Relaxed crystal structures

Zn3ScAlO6 (R3m), relaxed in r2SCAN:
{"group": "R3m", "cell": {"a": 3.217, "c": 41.164}, "sites": [["Zn", "3a", 0, 0, 0], ["Zn", "3a", 0, 0, 0.1241], ["Zn", "3a", 0, 0, 0.5213], ["Sc", "3a", 0, 0, 0.2607], ["Al", "3a", 0, 0, 0.3954], ["O", "3a", 0, 0, 0.0621], ["O", "3a", 0, 0, 0.172], ["O", "3a", 0, 0, 0.3496], ["O", "3a", 0, 0, 0.4412], ["O", "3a", 0, 0, 0.5689], ["O", "3a", 0, 0, 0.9525]]}
